Relaxed surfaces of MgPd2Ga2Sn (R3m)

Miller indices refer to the conventional cell with roughly a = 4.3 Å, c = 20.6 Å. A slab's termination, or an adsorbate's site, needn't be the most stable one. Unless it was free, the lattice is the bulk crystal's, which may come from another functional.

A (0001) slab (4 Ga, 2 Mg, 4 Pd and 2 Sn atoms), relaxed in RPBE with the first 6 atoms held:
12
Lattice="4.4241 0 0 -2.212 3.8313 0 0 0 26.8745" pbc="T T F"
Ga 2.212 1.277 10.806
Pd 0 2.554 11.54
Mg 0 0 12.518
Sn 0 2.554 14.356
Pd 0 0 15.376
Ga 2.212 1.277 16.173
Sn 0 0 7.156
Pd 2.212 1.277 8.215
Ga 0 2.554 8.993
Ga 0 0 18.045
Pd 2.212 1.277 18.707
Mg 0 2.554 19.607

A (0001) slab with H added as an adsorbate (12 Ga, 1 H, 6 Mg, 12 Pd and 6 Sn atoms), relaxed in RPBE with the first 27 atoms held:
37
Lattice="0 7.6627 0 -6.6361 3.8313 0 0 0 26.8745" pbc="T T F"
Sn 0 0 5.906
Sn -2.212 3.831 5.906
Sn -4.424 7.663 5.906
Pd -2.212 1.277 6.965
Pd -4.424 5.108 6.965
Pd 0 5.108 6.965
Ga -4.424 2.554 7.743
Ga 0 2.554 7.743
Ga -2.212 6.386 7.743
Ga -2.212 1.277 9.556
Ga -4.424 5.108 9.556
Ga 0 5.108 9.556
Pd -4.424 2.554 10.29
Pd 0 2.554 10.29
Pd -2.212 6.386 10.29
Mg 0 0 11.268
Mg -2.212 3.831 11.268
Mg -4.424 7.663 11.268
Sn -4.424 2.554 13.106
Sn 0 2.554 13.106
Sn -2.212 6.386 13.106
Pd 0 0 14.126
Pd -2.212 3.831 14.126
Pd -4.424 7.663 14.126
Ga -2.212 1.277 14.923
Ga -4.424 5.108 14.923
Ga 0 5.108 14.923
Ga -5.636 3.254 16.611
Ga -1.28 3.305 16.717
Ga -3.502 7.117 16.72
Pd -3.461 4.567 17.206
Pd -5.684 8.376 17.205
Pd -1.211 8.361 17.253
Mg -3.484 2.012 18.115
Mg -5.678 5.831 18.166
Mg -1.251 5.83 18.168
H -0.645 8.023 18.81

A (0001) slab with H added as an adsorbate (12 Ga, 1 H, 6 Mg, 12 Pd and 6 Sn atoms), relaxed in RPBE with the first 27 atoms held:
37
Lattice="0 7.6627 0 -6.6361 3.8313 0 0 0 26.8745" pbc="T T F"
Mg -4.424 2.554 6.018
Mg 0 2.554 6.018
Mg -2.212 6.386 6.018
Pd -2.212 1.277 6.918
Pd -4.424 5.108 6.918
Pd 0 5.108 6.918
Ga 0 0 7.58
Ga -2.212 3.831 7.58
Ga -4.424 7.663 7.58
Ga -2.212 1.277 9.452
Ga -4.424 5.108 9.452
Ga 0 5.108 9.452
Pd 0 0 10.248
Pd -2.212 3.831 10.248
Pd -4.424 7.663 10.248
Sn -4.424 2.554 11.268
Sn 0 2.554 11.268
Sn -2.212 6.386 11.268
Mg 0 0 13.106
Mg -2.212 3.831 13.106
Mg -4.424 7.663 13.106
Pd -4.424 2.554 14.084
Pd 0 2.554 14.084
Pd -2.212 6.386 14.084
Ga -2.212 1.277 14.819
Ga -4.424 5.108 14.819
Ga 0 5.108 14.819
Ga -4.403 2.542 16.652
Ga 0 2.579 16.652
Ga -2.234 6.373 16.652
Pd -2.236 1.291 17.394
Pd -4.4 5.123 17.394
Pd 0 5.08 17.394
Sn 0 0 18.299
Sn -2.212 3.831 18.525
Sn -4.424 7.663 18.525
H 0 0 20.057

A (0001) slab with CO added as an adsorbate (1 C, 12 Ga, 6 Mg, 1 O, 12 Pd and 6 Sn atoms), relaxed in RPBE with the first 27 atoms held:
38
Lattice="0 7.6627 0 -6.6361 3.8313 0 0 0 26.8745" pbc="T T F"
Sn 0 0 5.906
Sn -2.212 3.831 5.906
Sn -4.424 7.663 5.906
Pd -2.212 1.277 6.965
Pd -4.424 5.108 6.965
Pd 0 5.108 6.965
Ga -4.424 2.554 7.743
Ga 0 2.554 7.743
Ga -2.212 6.386 7.743
Ga -2.212 1.277 9.556
Ga -4.424 5.108 9.556
Ga 0 5.108 9.556
Pd -4.424 2.554 10.29
Pd 0 2.554 10.29
Pd -2.212 6.386 10.29
Mg 0 0 11.268
Mg -2.212 3.831 11.268
Mg -4.424 7.663 11.268
Sn -4.424 2.554 13.106
Sn 0 2.554 13.106
Sn -2.212 6.386 13.106
Pd 0 0 14.126
Pd -2.212 3.831 14.126
Pd -4.424 7.663 14.126
Ga -2.212 1.277 14.923
Ga -4.424 5.108 14.923
Ga 0 5.108 14.923
Ga -0.049 0.029 16.759
Ga -2.211 3.777 16.755
Ga -4.377 7.689 16.755
Pd -4.425 5.107 17.411
Pd -6.635 8.941 17.411
Pd -2.211 1.277 17.816
Mg -4.519 2.609 18.294
Mg -2.213 6.275 18.291
Mg -6.541 6.442 18.291
C -2.226 1.285 19.751
O -2.212 1.277 20.923

A (0001) slab with CO added as an adsorbate (1 C, 12 Ga, 6 Mg, 1 O, 12 Pd and 6 Sn atoms), relaxed in RPBE with the first 27 atoms held:
38
Lattice="0 7.6627 0 -6.6361 3.8313 0 0 0 26.8745" pbc="T T F"
Sn 0 0 5.906
Sn -2.212 3.831 5.906
Sn -4.424 7.663 5.906
Pd -2.212 1.277 6.965
Pd -4.424 5.108 6.965
Pd 0 5.108 6.965
Ga -4.424 2.554 7.743
Ga 0 2.554 7.743
Ga -2.212 6.386 7.743
Ga -2.212 1.277 9.556
Ga -4.424 5.108 9.556
Ga 0 5.108 9.556
Pd -4.424 2.554 10.29
Pd 0 2.554 10.29
Pd -2.212 6.386 10.29
Mg 0 0 11.268
Mg -2.212 3.831 11.268
Mg -4.424 7.663 11.268
Sn -4.424 2.554 13.106
Sn 0 2.554 13.106
Sn -2.212 6.386 13.106
Pd 0 0 14.126
Pd -2.212 3.831 14.126
Pd -4.424 7.663 14.126
Ga -2.212 1.277 14.923
Ga -4.424 5.108 14.923
Ga 0 5.108 14.923
Ga -2.192 3.823 16.839
Ga -6.634 3.853 16.839
Ga -4.439 7.654 16.839
Pd -4.415 5.106 17.444
Pd -6.634 8.949 17.444
Pd -2.217 8.937 17.444
Mg -4.422 2.556 18.362
Mg -6.634 6.387 18.447
Mg -2.21 6.387 18.362
C -0.019 2.544 20.754
O -0.035 2.534 21.901

A (0001) slab (12 Ga, 6 Mg, 12 Pd and 6 Sn atoms), relaxed in RPBE with the first 27 atoms held:
36
Lattice="0 7.6627 0 -6.6361 3.8313 0 0 0 26.8745" pbc="T T F"
Sn 0 0 5.906
Sn -2.212 3.831 5.906
Sn -4.424 7.663 5.906
Pd -2.212 1.277 6.965
Pd -4.424 5.108 6.965
Pd 0 5.108 6.965
Ga -4.424 2.554 7.743
Ga 0 2.554 7.743
Ga -2.212 6.386 7.743
Ga -2.212 1.277 9.556
Ga -4.424 5.108 9.556
Ga 0 5.108 9.556
Pd -4.424 2.554 10.29
Pd 0 2.554 10.29
Pd -2.212 6.386 10.29
Mg 0 0 11.268
Mg -2.212 3.831 11.268
Mg -4.424 7.663 11.268
Sn -4.424 2.554 13.106
Sn 0 2.554 13.106
Sn -2.212 6.386 13.106
Pd 0 0 14.126
Pd -2.212 3.831 14.126
Pd -4.424 7.663 14.126
Ga -2.212 1.277 14.923
Ga -4.424 5.108 14.923
Ga 0 5.108 14.923
Ga 0 0 16.82
Ga -2.212 3.831 16.82
Ga -4.424 7.663 16.82
Pd -2.212 1.277 17.457
Pd -4.424 5.108 17.456
Pd 0 5.109 17.456
Mg -4.424 2.554 18.362
Mg 0 2.554 18.362
Mg -2.212 6.386 18.362
